Relaxed point defects in ScAuO2 (P63/mmc)

Each is one defect in a periodic cell, named by the atoms that it adds and removes. Nearby atoms may have rearranged, and its site needn't be the most stable one. Unless it was free, the lattice is the bulk crystal's, which may come from another functional.

O in place of one Au atom (Au17O37Sc18, charge -3), loosely relaxed in r2SCAN:
72
Lattice="9.7095 0 0 4.8547 8.4087 0 0 0 12.1676" pbc="T T T"
Sc 3.272 0.045 0.018
Sc 6.492 5.618 0.004
Sc 9.765 5.617 0.01
Sc 6.628 0.091 0.412
Sc 9.642 0.132 0.426
Sc 8.165 2.682 0.424
O 3.259 1.94 0.891
O 4.851 4.669 0.899
O 11.398 4.659 0.891
O 10.036 2.062 0.966
O 6.149 2.1 1.082
O 8.126 4.721 1.076
O 12.987 7.085 1.083
O 6.53 7.481 1.078
O 9.724 7.484 1.085
O 8.11 0.946 1.599
Au 3.215 1.898 2.931
Au 11.345 4.637 2.931
Au 4.859 4.674 2.952
Au 6.317 1.978 3.115
Au 8.11 4.698 3.092
Au 12.967 7.289 3.118
Au 6.504 7.477 3.095
Au 9.721 7.479 3.105
O 3.237 1.833 5.006
O 4.902 4.696 5.039
O 11.301 4.685 5.005
O 6.508 1.82 5.144
O 9.681 1.847 5.139
O 8.085 4.676 5.128
O 6.475 7.464 5.131
O 9.743 7.492 5.145
O 12.924 7.528 5.145
Sc 11.289 2.778 5.943
Sc 4.866 2.804 5.975
Sc 3.244 5.612 5.975
Sc 3.24 0.012 6.087
Sc 9.709 0.055 6.092
Sc 8.142 2.773 6.084
Sc 9.724 5.6 6.085
Sc 6.485 0.006 6.226
Sc 6.468 5.601 6.161
O 3.235 3.735 6.943
O 1.656 0.958 7.076
O 4.828 0.977 7.101
O 6.454 3.718 7.084
O 9.75 3.756 7.072
O 4.829 6.527 7.087
O 8.113 6.549 7.103
O 11.351 6.494 7.102
O 8.097 0.938 7.186
Au 3.263 3.751 8.963
Au 1.642 0.904 9.125
Au 6.53 3.744 9.139
Au 9.701 3.777 9.12
Au 4.89 6.586 9.141
Au 4.89 0.919 9.16
Au 8.122 6.558 9.158
Au 11.332 6.585 9.16
Au 8.101 0.937 9.256
O 3.282 3.764 10.971
O 1.66 0.849 11.143
O 9.662 3.82 11.137
O 4.932 0.874 11.186
O 6.595 3.769 11.168
O 4.943 6.626 11.168
O 8.129 6.566 11.193
O 11.317 6.641 11.187
O 8.095 0.938 11.28
Sc 1.62 2.803 11.934
Sc 4.885 2.829 11.936
Sc 3.275 5.619 11.941

O in place of one Au atom (Au17O37Sc18, charge -2, atomic moments summing to 0.9 μB), loosely relaxed in r2SCAN:
72
Lattice="9.7095 0 0 4.8547 8.4087 0 0 0 12.1676" pbc="T T T"
Sc 1.617 2.801 0.102
Sc 6.518 5.63 0.056
Sc 6.579 0.062 0.498
O 9.738 1.881 0.923
O 4.871 4.68 0.947
O 3.306 1.899 0.984
O 6.456 2.168 0.962
O 8.161 4.699 0.987
O 11.387 4.715 0.982
O 13.193 7.311 0.97
O 9.644 7.432 1.038
O 6.532 7.515 0.992
O 6.9 0.257 2.519
Au 3.264 1.877 3.021
Au 6.335 2.274 3.031
Au 4.887 4.695 3.014
Au 8.153 4.684 3.025
Au 11.345 4.696 3.019
Au 13.221 7.161 3.038
Au 6.509 7.524 3.03
Au 9.558 7.378 3.096
O 3.275 1.863 5.068
O 6.466 1.918 5.097
O 9.706 1.865 5.124
O 4.864 4.676 5.079
O 8.133 4.681 5.072
O 11.343 4.707 5.066
O 12.985 7.445 5.101
O 6.502 7.506 5.077
O 9.71 7.476 5.134
Sc 6.504 0.02 6.02
Sc 8.148 2.785 6.048
Sc 11.301 2.788 5.964
Sc 6.497 5.619 6.025
Sc 3.258 0.019 6.117
Sc 9.722 0.059 6.054
Sc 4.878 2.814 6.122
Sc 3.258 5.62 6.121
Sc 9.735 5.617 6.113
O 4.892 0.939 7.114
O 8.072 0.926 7.117
O 1.655 0.956 7.08
O 3.224 3.731 7.055
O 6.504 3.773 7.057
O 9.745 3.76 7.077
O 4.902 6.547 7.059
O 8.094 6.541 7.079
O 11.349 6.57 7.112
Au 1.669 0.954 9.116
Au 3.228 3.733 9.084
Au 6.525 3.788 9.084
Au 9.758 3.774 9.111
Au 4.925 6.553 9.086
Au 8.114 6.555 9.116
Au 4.931 0.928 9.177
Au 8.059 0.912 9.187
Au 11.358 6.61 9.175
O 1.699 0.961 11.144
O 3.216 3.726 11.11
O 6.545 3.826 11.102
O 9.778 3.79 11.14
O 4.969 6.553 11.103
O 8.119 6.557 11.145
O 4.963 0.909 11.224
O 8.043 0.901 11.245
O 11.366 6.646 11.222
Sc 4.903 2.839 12
Sc 3.293 5.629 12.007
Sc 3.306 0.027 12.13
Sc 9.77 5.654 12.118
Sc 0.052 0.063 12.153
Sc 8.177 2.81 12.15

Sc in place of one O atom (Au18O35Sc19, charge +1), loosely relaxed in r2SCAN:
72
Lattice="9.7095 0 0 4.8547 8.4087 0 0 0 12.1676" pbc="T T T"
Sc 4.982 8.405 0.05
Sc 3.324 5.668 0.073
Sc 9.786 5.648 0.161
Sc 4.978 2.829 0.369
O 6.777 1.764 0.72
O 8.115 4.633 0.936
O 9.875 7.597 0.938
O 3.179 1.901 0.976
O 11.438 4.678 1.012
O 6.59 7.478 1.003
O 4.96 4.845 1.064
O 12.916 7.677 1.09
Au 9.969 2.079 2.141
Sc 7.561 1.078 2.36
Au 2.898 1.794 3.023
Au 8.072 4.546 2.998
Au 6.524 7.459 3.047
Au 9.817 7.579 2.996
Au 5.516 2.309 3.116
Au 11.323 4.635 3.056
Au 4.918 4.899 3.116
Au 12.976 7.124 3.14
O 8.047 4.599 5.037
O 9.71 7.458 5.037
O 3.14 1.803 5.067
O 9.665 1.812 5.074
O 11.34 4.62 5.087
O 4.812 4.676 5.144
O 12.907 7.349 5.148
O 6.463 7.408 5.072
O 6.499 1.755 5.215
Sc 9.682 5.555 5.987
Sc 14.552 8.393 6.014
Sc 4.852 2.734 6.07
Sc 8.09 2.714 6.073
Sc 11.251 2.724 6.066
Sc 6.458 5.556 6.139
Sc 8.061 8.357 6.083
Sc 11.296 8.368 6.169
Sc 3.217 5.53 6.256
O 8.109 0.837 7.103
O 1.597 0.862 7.099
O 4.784 0.879 7.11
O 3.221 3.63 7.134
O 6.442 3.698 7.101
O 9.686 3.734 7.078
O 4.865 6.516 7.132
O 8.105 6.488 7.078
O 11.25 6.461 7.113
Au 1.623 0.923 9.133
Au 8.227 0.91 9.098
Au 4.809 0.973 9.14
Au 6.429 3.739 9.127
Au 9.77 3.768 9.104
Au 8.151 6.532 9.125
Au 11.332 6.472 9.133
Au 3.331 3.741 9.172
Au 4.891 6.568 9.16
O 8.358 0.942 11.112
O 1.635 0.972 11.193
O 4.852 1.074 11.175
O 3.454 3.838 11.227
O 6.413 3.785 11.168
O 9.84 3.819 11.155
O 11.41 6.465 11.167
O 4.888 6.629 11.213
O 8.218 6.573 11.18
Sc 6.527 0.034 11.715
Sc 8.12 2.921 11.795
Sc 1.821 2.91 11.93
Sc 6.554 5.659 12.094
Sc 3.32 0.043 12.163

Sc in place of one O atom (Au18O35Sc19, charge +3), loosely relaxed in r2SCAN:
72
Lattice="9.7095 0 0 4.8547 8.4087 0 0 0 12.1676" pbc="T T T"
Sc 9.601 5.672 0.032
Sc 6.36 0.055 0.072
Sc 4.73 2.869 0.086
Sc 6.347 5.677 0.114
O 6.403 1.971 0.976
O 7.974 4.676 0.975
O 11.245 4.724 0.97
O 4.7 4.751 1.049
O 12.868 7.512 0.968
O 9.521 7.57 0.972
O 3.006 1.797 1.085
O 6.393 7.699 1.083
Au 9.303 2.135 2.077
Sc 1.731 0.845 2.426
Au 6.577 1.874 3.01
Au 8.151 4.583 3.009
Au 11.301 4.638 3.01
Au 9.592 7.533 3.017
Au 12.943 7.491 3.007
Au 4.749 4.723 3.08
Au 3.799 2.14 3.177
Au 6.531 6.824 3.173
O 6.521 1.85 5.031
O 9.816 1.808 4.998
O 8.144 4.645 5.027
O 11.379 4.634 5.03
O 13.001 7.444 5.027
O 9.717 7.468 5.042
O 4.905 4.64 5.093
O 6.558 7.452 5.138
O 3.318 1.818 5.155
Sc 0.047 0.012 6.048
Sc 8.203 2.741 5.978
Sc 11.385 8.378 6.034
Sc 1.636 2.757 6.05
Sc 3.276 5.585 6.098
Sc 9.769 5.576 6.054
Sc 4.921 2.783 6.187
Sc 6.529 5.572 6.165
Sc 8.159 8.375 6.208
O 8.128 0.911 7.048
O 1.66 0.908 7.11
O 4.959 0.894 7.112
O 3.27 3.729 7.088
O 6.577 3.694 7.089
O 9.752 3.718 7.051
O 4.887 6.52 7.081
O 8.173 6.478 7.109
O 11.361 6.527 7.062
Au 1.544 0.974 9.135
Au 4.879 0.972 9.138
Au 8.06 0.955 9.083
Au 3.213 3.751 9.115
Au 6.418 3.78 9.116
Au 9.683 3.756 9.087
Au 4.834 6.55 9.109
Au 8.06 6.512 9.135
Au 11.287 6.568 9.109
O 1.439 1.034 11.194
O 7.975 0.998 11.152
O 4.799 1.056 11.18
O 3.167 3.764 11.173
O 9.601 3.79 11.153
O 6.233 3.874 11.167
O 7.938 6.524 11.179
O 4.793 6.564 11.166
O 11.192 6.62 11.169
Sc 3.168 0.037 11.85
Sc 7.862 2.932 11.881
Sc 11.241 2.947 12.015
Sc 14.39 8.398 11.977
Sc 12.819 5.673 12.093

Sc in place of one O atom (Au18O35Sc19, charge -1), loosely relaxed in r2SCAN:
72
Lattice="9.7095 0 0 4.8547 8.4087 0 0 0 12.1676" pbc="T T T"
Sc 3.337 0.041 0.082
Sc 9.795 5.675 0.088
Sc 4.997 2.795 0.364
Sc 13.011 5.734 0.366
O 6.747 1.661 0.706
O 12.904 7.813 0.704
O 9.874 7.573 0.928
O 3.166 1.923 0.979
O 11.339 4.583 0.984
O 8.134 4.726 0.973
O 5.047 4.78 1.048
O 6.541 7.486 0.97
Au 9.849 1.95 2.213
Sc 7.515 0.6 2.261
Au 2.929 1.825 3.029
Au 11.142 4.429 3.037
Au 8.101 4.648 3.028
Au 6.463 7.487 3.024
Au 9.849 7.553 3.002
Au 5.616 2.211 3.099
Au 5.113 4.823 3.131
Au 12.822 6.572 3.095
O 3.146 1.86 5.087
O 9.689 1.852 5.08
O 11.281 4.592 5.093
O 8.042 4.662 5.069
O 6.446 7.426 5.065
O 9.726 7.475 5.064
O 4.858 4.669 5.179
O 6.465 1.789 5.273
O 12.879 7.494 5.279
Sc 9.673 0.011 6.009
Sc 8.087 2.757 6.01
Sc 9.683 5.585 6.02
Sc 8.065 8.387 6.012
Sc 4.851 2.77 6.115
Sc 11.255 2.754 6.121
Sc 12.92 5.61 6.121
Sc 6.451 5.588 6.185
Sc 11.321 8.398 6.235
O 1.613 0.873 7.092
O 4.737 0.904 7.128
O 8.127 0.948 7.104
O 6.467 3.729 7.137
O 9.658 3.753 7.095
O 11.247 6.448 7.133
O 4.852 6.53 7.137
O 8.101 6.543 7.083
O 3.216 3.717 7.153
Au 1.658 0.937 9.114
Au 4.768 0.992 9.145
Au 8.286 1.041 9.066
Au 9.731 3.774 9.118
Au 11.34 6.431 9.148
Au 8.139 6.567 9.123
Au 6.48 3.743 9.164
Au 3.349 3.795 9.206
Au 4.861 6.543 9.164
O 8.418 1.125 11.042
O 1.703 0.985 11.16
O 4.819 1.073 11.167
O 6.504 3.737 11.208
O 9.795 3.791 11.162
O 11.43 6.435 11.17
O 4.87 6.566 11.207
O 8.205 6.604 11.166
O 3.48 3.878 11.264
Sc 6.615 0.078 11.506
Sc 1.846 2.937 11.88
Sc 8.156 2.922 12.064
Sc 6.539 5.647 12.053
Sc 4.988 8.406 12.064

Sc in place of one O atom (Au18O35Sc19, charge -3), loosely relaxed in r2SCAN:
72
Lattice="9.7095 0 0 4.8547 8.4087 0 0 0 12.1676" pbc="T T T"
Sc 3.372 0.048 0.052
Sc 9.822 5.694 0.064
Sc 5.044 2.824 0.315
Sc 3.35 5.756 0.315
O 6.739 1.656 0.711
O 12.892 7.804 0.709
O 6.677 7.473 0.849
O 8.192 4.838 0.851
O 9.921 7.595 0.934
O 3.246 1.942 0.976
O 11.397 4.636 0.982
O 5.095 4.806 1.034
Au 9.986 2.028 2.18
Sc 7.619 0.657 2.273
Au 2.928 1.808 3.032
Au 7.895 3.51 2.998
Au 11.107 4.438 3.044
Au 9.934 7.603 2.997
Au 5.365 7.865 2.997
Au 5.535 2.173 3.118
Au 5.174 4.845 3.116
Au 12.731 6.493 3.118
O 9.739 7.49 5.043
O 3.13 1.875 5.096
O 11.278 4.58 5.104
O 8.036 4.694 5.121
O 6.466 7.412 5.121
O 9.711 1.866 5.164
O 4.845 4.665 5.163
O 6.418 1.761 5.319
O 12.824 7.473 5.322
Sc 8.07 2.784 5.973
Sc 9.645 5.573 5.984
Sc 8.03 8.372 5.978
Sc 14.537 8.395 5.968
Sc 4.843 2.773 6.141
Sc 6.477 5.606 6.127
Sc 12.914 5.609 6.147
Sc 11.243 2.753 6.175
Sc 11.31 8.397 6.303
O 1.611 0.868 7.114
O 4.7 0.899 7.132
O 8.129 0.955 7.125
O 6.442 3.729 7.143
O 9.647 3.76 7.116
O 11.219 6.423 7.136
O 4.835 6.515 7.144
O 8.118 6.559 7.072
O 3.211 3.72 7.174
Au 1.664 0.952 9.131
Au 4.778 1.011 9.134
Au 8.31 1.051 9.094
Au 9.749 3.766 9.133
Au 11.357 6.435 9.137
Au 8.197 6.597 9.083
Au 6.494 3.738 9.162
Au 3.36 3.805 9.215
Au 4.865 6.555 9.164
O 4.867 1.107 11.141
O 8.472 1.147 11.075
O 11.483 6.46 11.145
O 8.313 6.661 11.088
O 1.724 1.027 11.168
O 6.53 3.732 11.196
O 9.848 3.782 11.168
O 4.882 6.586 11.199
O 3.507 3.89 11.262
Sc 6.669 0.109 11.511
Sc 1.873 2.948 11.922
Sc 6.636 5.696 12.033
Sc 8.189 2.975 12.153
Sc 5.056 8.402 12.166

Sc in place of one O atom (Au18O35Sc19, charge +2, atomic moments summing to 0.8 μB), loosely relaxed in r2SCAN:
72
Lattice="9.7095 0 0 4.8547 8.4087 0 0 0 12.1676" pbc="T T T"
Sc 0.108 0.011 0.031
Sc 3.306 5.682 0.075
Sc 9.772 5.664 0.133
Sc 4.943 2.856 0.267
O 6.712 1.801 0.821
O 8.106 4.66 0.95
O 3.189 1.921 0.973
O 11.422 4.687 1.01
O 6.566 7.494 1.008
O 9.849 7.608 0.955
O 4.952 4.825 1.061
O 12.902 7.705 1.115
Au 9.978 2.125 2.158
Sc 7.584 1.074 2.41
Au 2.935 1.783 3.011
Au 8.097 4.569 3.002
Au 11.342 4.63 3.05
Au 6.512 7.459 3.048
Au 9.81 7.574 3.003
Au 4.939 4.858 3.098
Au 12.986 7.095 3.15
Au 5.499 2.296 3.236
O 8.062 4.594 5.032
O 9.721 7.448 5.034
O 6.536 1.725 5.122
O 3.156 1.784 5.051
O 9.675 1.791 5.055
O 11.35 4.612 5.075
O 4.83 4.66 5.122
O 6.471 7.396 5.068
O 12.923 7.332 5.152
Sc 11.263 2.713 6.049
Sc 9.695 5.543 6.002
Sc 4.855 8.378 6.033
Sc 4.857 2.727 6.09
Sc 8.115 2.711 6.061
Sc 6.471 5.544 6.139
Sc 8.072 8.343 6.09
Sc 11.314 8.34 6.169
Sc 3.228 5.516 6.251
O 8.103 0.847 7.097
O 1.609 0.859 7.094
O 4.815 0.875 7.093
O 3.233 3.613 7.117
O 6.458 3.666 7.08
O 9.698 3.714 7.069
O 4.876 6.496 7.133
O 8.113 6.478 7.076
O 11.266 6.451 7.113
Au 1.622 0.927 9.13
Au 8.2 0.922 9.106
Au 4.827 0.97 9.126
Au 6.447 3.726 9.11
Au 9.759 3.758 9.099
Au 8.147 6.53 9.123
Au 11.333 6.479 9.137
Au 3.329 3.739 9.155
Au 4.885 6.563 9.162
O 8.304 0.971 11.137
O 1.622 0.987 11.194
O 4.846 1.086 11.165
O 6.419 3.79 11.157
O 9.812 3.822 11.156
O 3.439 3.857 11.21
O 11.402 6.496 11.176
O 4.87 6.636 11.219
O 8.201 6.588 11.177
Sc 6.504 0.051 11.767
Sc 1.802 2.927 11.918
Sc 8.107 2.932 11.85
Sc 6.544 5.673 12.093
Sc 3.303 0.053 12.156

Sc in place of one O atom (Au18O35Sc19, charge -2, atomic moments summing to 0.8 μB), loosely relaxed in r2SCAN:
72
Lattice="9.7095 0 0 4.8547 8.4087 0 0 0 12.1676" pbc="T T T"
Sc 3.377 0.047 0.039
Sc 9.823 5.698 0.049
Sc 5.046 2.828 0.306
Sc 3.355 5.754 0.305
O 6.748 1.66 0.715
O 12.9 7.808 0.715
O 8.205 4.825 0.868
O 6.673 7.489 0.867
O 9.927 7.598 0.932
O 3.252 1.936 0.99
O 11.395 4.645 0.994
O 5.092 4.806 1.044
Sc 7.585 0.638 2.267
Au 9.993 2.027 2.302
Au 2.977 1.801 3.02
Au 7.892 3.531 3.005
Au 11.125 4.48 3.028
Au 9.919 7.596 2.993
Au 5.384 7.847 2.999
Au 5.553 2.193 3.13
Au 5.162 4.841 3.122
Au 12.75 6.507 3.13
O 9.732 7.487 5.032
O 3.126 1.863 5.069
O 9.704 1.863 5.144
O 11.266 4.58 5.075
O 8.031 4.68 5.095
O 6.453 7.416 5.097
O 4.833 4.659 5.16
O 6.414 1.763 5.315
O 12.824 7.471 5.315
Sc 8.066 2.779 5.987
Sc 9.638 5.57 5.981
Sc 8.025 8.367 5.977
Sc 14.532 8.394 5.982
Sc 6.469 5.602 6.109
Sc 4.84 2.772 6.156
Sc 11.239 2.75 6.164
Sc 12.91 5.608 6.159
Sc 11.303 8.394 6.298
O 1.61 0.871 7.108
O 4.692 0.893 7.129
O 8.123 0.95 7.13
O 6.441 3.734 7.14
O 9.651 3.759 7.11
O 11.209 6.421 7.13
O 4.836 6.512 7.14
O 8.106 6.55 7.062
O 3.198 3.713 7.168
Au 1.667 0.958 9.13
Au 4.774 1.01 9.133
Au 8.316 1.054 9.099
Au 9.759 3.767 9.132
Au 11.355 6.433 9.133
Au 8.185 6.59 9.079
Au 6.494 3.745 9.16
Au 3.355 3.802 9.213
Au 4.87 6.552 9.162
O 4.872 1.113 11.143
O 8.481 1.151 11.085
O 11.491 6.46 11.144
O 8.304 6.656 11.093
O 1.726 1.036 11.176
O 6.533 3.744 11.199
O 9.857 3.778 11.176
O 4.894 6.583 11.201
O 3.504 3.888 11.267
Sc 6.669 0.109 11.504
Sc 1.879 2.951 11.933
Sc 8.181 2.986 12.13
Sc 6.64 5.697 12.067
Sc 5.062 8.389 12.14

Sc in place of one O atom (Au18O35Sc19, charge -4, atomic moments summing to 0.7 μB), loosely relaxed in r2SCAN:
72
Lattice="9.7095 0 0 4.8547 8.4087 0 0 0 12.1676" pbc="T T T"
Sc 8.242 8.406 0.049
Sc 5.089 8.356 0.051
Sc 9.895 5.615 0.171
Sc 3.389 5.682 0.231
Sc 5.079 2.783 0.338
O 6.786 1.606 0.74
O 12.907 7.723 0.723
O 11.552 4.573 0.783
O 8.172 4.771 0.801
O 6.703 7.424 0.877
O 9.945 7.593 0.904
O 3.253 1.909 0.985
O 5.118 4.777 1.044
Au 9.974 2.001 2.192
Sc 7.618 0.526 2.286
Au 2.937 1.88 3.008
Au 7.859 3.51 3.035
Au 10.271 4.725 2.971
Au 9.899 7.618 2.995
Au 5.196 7.807 3.023
Au 5.553 2.154 3.115
Au 5.11 4.858 3.115
Au 12.499 6.275 3.096
O 3.117 1.907 5.05
O 6.466 7.454 5.123
O 9.725 7.565 5.065
O 9.717 1.917 5.179
O 4.859 4.72 5.16
O 7.997 4.723 5.177
O 6.44 1.818 5.322
O 11.386 4.632 5.265
O 12.838 7.519 5.307
Sc 9.695 5.598 5.901
Sc 3.172 0.003 5.993
Sc 9.688 0.036 5.97
Sc 8.082 2.832 6.013
Sc 4.847 2.819 6.1
Sc 11.256 2.829 6.171
Sc 6.486 5.661 6.163
Sc 12.899 5.65 6.165
Sc 6.463 0.032 6.28
O 1.628 0.915 7.124
O 4.708 0.959 7.125
O 8.128 0.989 7.142
O 9.64 3.809 7.127
O 11.203 6.512 7.138
O 8.148 6.601 7.074
O 3.27 3.726 7.185
O 6.422 3.762 7.157
O 4.848 6.58 7.155
Au 1.679 0.94 9.14
Au 4.799 1.016 9.135
Au 8.317 1.039 9.113
Au 9.753 3.772 9.135
Au 11.348 6.471 9.127
Au 8.224 6.6 9.09
Au 6.504 3.727 9.171
Au 3.431 3.784 9.201
Au 4.897 6.576 9.163
O 8.5 1.078 11.099
O 11.476 6.453 11.124
O 8.359 6.618 11.101
O 1.735 0.955 11.178
O 4.891 1.081 11.15
O 6.547 3.672 11.202
O 9.856 3.722 11.163
O 3.637 3.813 11.22
O 4.93 6.572 11.188
Sc 6.676 0.064 11.525
Sc 1.938 2.929 11.844
Sc 6.674 5.664 12.01
Sc 8.216 2.925 12.141

Sc in place of one Au atom (Au17O36Sc19, charge +2), loosely relaxed in r2SCAN:
72
Lattice="9.7095 0 0 4.8547 8.4087 0 0 0 12.1676" pbc="T T T"
Sc 4.857 2.809 0
Sc 6.472 5.603 0.009
Sc 12.945 5.608 0.019
O 3.204 1.884 1.018
O 6.489 1.876 1.014
O 11.317 4.647 1.012
O 4.854 4.67 1.018
O 8.097 4.659 1.018
O 6.45 7.496 1.02
O 9.708 7.479 1.015
O 12.969 7.506 1.017
O 9.719 1.858 1.075
Sc 9.886 1.665 3.039
Au 3.131 1.891 3.043
Au 6.55 1.871 3.041
Au 8.118 4.615 3.043
Au 11.277 4.59 3.04
Au 4.847 4.663 3.042
Au 6.424 7.533 3.041
Au 9.709 7.482 3.043
Au 12.985 7.578 3.042
O 9.721 1.858 5.004
O 3.206 1.882 5.069
O 6.492 1.875 5.068
O 11.317 4.646 5.069
O 4.854 4.67 5.067
O 8.097 4.657 5.067
O 6.45 7.496 5.061
O 9.709 7.478 5.07
O 12.969 7.505 5.067
Sc 3.24 0 6.088
Sc 6.469 0.004 6.089
Sc 4.858 2.808 6.082
Sc 8.087 2.807 6.116
Sc 6.473 5.605 6.076
Sc 9.709 5.613 6.092
Sc 12.944 5.608 6.066
Sc 11.328 2.813 6.161
Sc 4.854 8.4 6.177
O 1.627 0.935 7.089
O 4.851 0.943 7.073
O 8.085 0.943 7.086
O 6.475 3.743 7.075
O 9.701 3.743 7.085
O 3.247 3.75 7.077
O 4.852 6.526 7.08
O 8.082 6.542 7.073
O 11.336 6.541 7.072
Au 1.627 0.936 9.125
Au 4.854 0.938 9.126
Au 8.083 0.941 9.125
Au 3.247 3.75 9.124
Au 6.476 3.743 9.125
Au 9.701 3.744 9.126
Au 4.853 6.527 9.125
Au 8.085 6.541 9.126
Au 11.333 6.541 9.126
O 1.627 0.935 11.162
O 4.851 0.943 11.179
O 8.085 0.943 11.166
O 6.473 3.742 11.175
O 9.702 3.743 11.168
O 3.247 3.752 11.17
O 4.853 6.524 11.17
O 8.081 6.543 11.179
O 11.337 6.54 11.18
Sc 1.626 2.813 12.087
Sc 8.088 2.809 12.136
Sc 4.853 8.398 12.071
Sc 3.24 0.002 12.164
Sc 6.469 0.003 12.164
Sc 9.708 5.615 12.159

Sc in place of one Au atom (Au17O36Sc19, charge +1, atomic moments summing to 0.7 μB), relaxed in r2SCAN:
72
Lattice="9.7095 0 0 4.8547 8.4087 0 0 0 12.1676" pbc="T T T"
Sc 3.241 0.003 0.002
Sc 6.47 0.001 0.001
Sc 4.856 2.803 0.001
Sc 6.471 5.603 0.006
Sc 12.943 5.607 0.018
O 3.227 1.874 0.997
O 6.478 1.87 1.003
O 9.713 1.862 1.035
O 4.855 4.671 1.011
O 8.094 4.661 1.014
O 11.318 4.661 1.002
O 6.452 7.492 1.012
O 9.708 7.474 1.006
O 12.959 7.491 0.997
Sc 9.793 1.778 3.043
Au 3.155 1.894 3.041
Au 6.551 1.857 3.043
Au 8.134 4.611 3.042
Au 11.299 4.596 3.041
Au 4.856 4.661 3.042
Au 6.431 7.534 3.041
Au 9.719 7.485 3.041
Au 12.982 7.561 3.041
O 3.229 1.873 5.085
O 6.478 1.87 5.083
O 9.713 1.862 5.051
O 4.856 4.669 5.072
O 8.096 4.661 5.07
O 11.317 4.66 5.081
O 6.452 7.49 5.07
O 9.709 7.473 5.077
O 12.958 7.49 5.084
Sc 3.242 0.003 6.078
Sc 6.469 0 6.083
Sc 1.627 2.81 6.132
Sc 4.856 2.803 6.085
Sc 8.084 2.805 6.106
Sc 6.471 5.602 6.078
Sc 9.711 5.61 6.093
Sc 12.944 5.606 6.063
Sc 14.558 8.402 6.161
O 1.626 0.933 7.088
O 4.852 0.936 7.082
O 8.082 0.941 7.089
O 3.243 3.748 7.084
O 6.475 3.744 7.083
O 9.703 3.738 7.085
O 4.855 6.527 7.084
O 8.081 6.541 7.075
O 11.335 6.538 7.079
Au 1.633 0.94 9.124
Au 4.859 0.937 9.126
Au 8.085 0.943 9.125
Au 3.246 3.75 9.126
Au 9.706 3.743 9.126
Au 6.48 3.75 9.126
Au 4.859 6.532 9.125
Au 8.09 6.546 9.125
Au 11.335 6.54 9.125
O 1.626 0.934 11.16
O 4.854 0.938 11.17
O 8.081 0.941 11.161
O 3.243 3.747 11.167
O 6.475 3.743 11.17
O 9.703 3.739 11.166
O 4.855 6.528 11.166
O 8.082 6.54 11.175
O 11.332 6.538 11.172
Sc 1.626 2.809 12.118
Sc 8.085 2.803 12.146
Sc 14.558 8.404 12.088
Sc 9.71 5.61 12.16

Au in place of one O atom (Au19O35Sc18, charge +1), loosely relaxed in r2SCAN:
72
Lattice="9.7095 0 0 4.8547 8.4087 0 0 0 12.1676" pbc="T T T"
Sc 9.714 5.714 0.035
Sc 4.864 2.905 0.129
Sc 9.71 0.028 0.263
O 8.021 4.785 0.941
O 11.414 4.792 0.923
O 3.21 1.978 0.957
O 6.511 1.978 0.978
O 4.86 4.815 0.976
O 6.568 7.496 1.037
O 12.848 7.451 1.038
O 9.705 7.574 1.006
Au 9.805 2.931 1.894
Au 3.209 1.883 3.007
Au 6.509 1.88 3.026
Au 4.868 4.716 3.018
Au 7.966 4.724 3.013
Au 11.464 4.744 2.998
Au 9.694 7.496 3.048
Au 9.542 0.794 3.064
Au 12.727 7.261 3.085
Au 6.656 7.391 3.084
O 3.213 1.794 5.047
O 8.065 4.613 5.048
O 11.355 4.623 5.036
O 6.501 1.791 5.062
O 4.853 4.654 5.058
O 6.496 7.427 5.117
O 12.909 7.398 5.116
O 9.706 7.459 5.082
O 9.697 1.789 5.176
Sc 4.855 2.75 5.98
Sc 9.708 5.558 6
Sc 1.593 2.732 6.057
Sc 8.112 2.734 6.092
Sc 3.236 5.546 6.134
Sc 6.472 5.553 6.104
Sc 4.855 8.379 6.142
Sc 8.095 8.368 6.145
Sc 11.321 8.364 6.147
O 3.247 3.658 7.041
O 6.454 3.673 7.049
O 1.636 0.889 7.148
O 4.855 0.929 7.093
O 9.718 3.734 7.062
O 4.859 6.483 7.12
O 8.116 6.474 7.072
O 11.297 6.47 7.077
O 8.068 0.877 7.16
Au 4.865 0.978 9.139
Au 3.286 3.745 9.061
Au 6.438 3.744 9.073
Au 9.716 3.772 9.097
Au 8.12 6.564 9.102
Au 11.297 6.558 9.105
Au 1.571 0.947 9.196
Au 8.134 0.946 9.212
Au 4.867 6.615 9.153
O 3.348 3.835 11.093
O 6.394 3.836 11.11
O 9.712 3.829 11.15
O 8.127 6.642 11.137
O 11.295 6.648 11.135
O 4.869 1.048 11.183
O 4.864 6.747 11.201
O 1.506 0.993 11.267
O 8.205 0.998 11.287
Sc 1.736 2.936 11.901
Sc 7.997 2.943 11.947
Sc 12.962 5.718 12.036
Sc 3.245 0.097 12.131
Sc 6.473 5.724 12.078
Sc 6.473 0.094 12.156
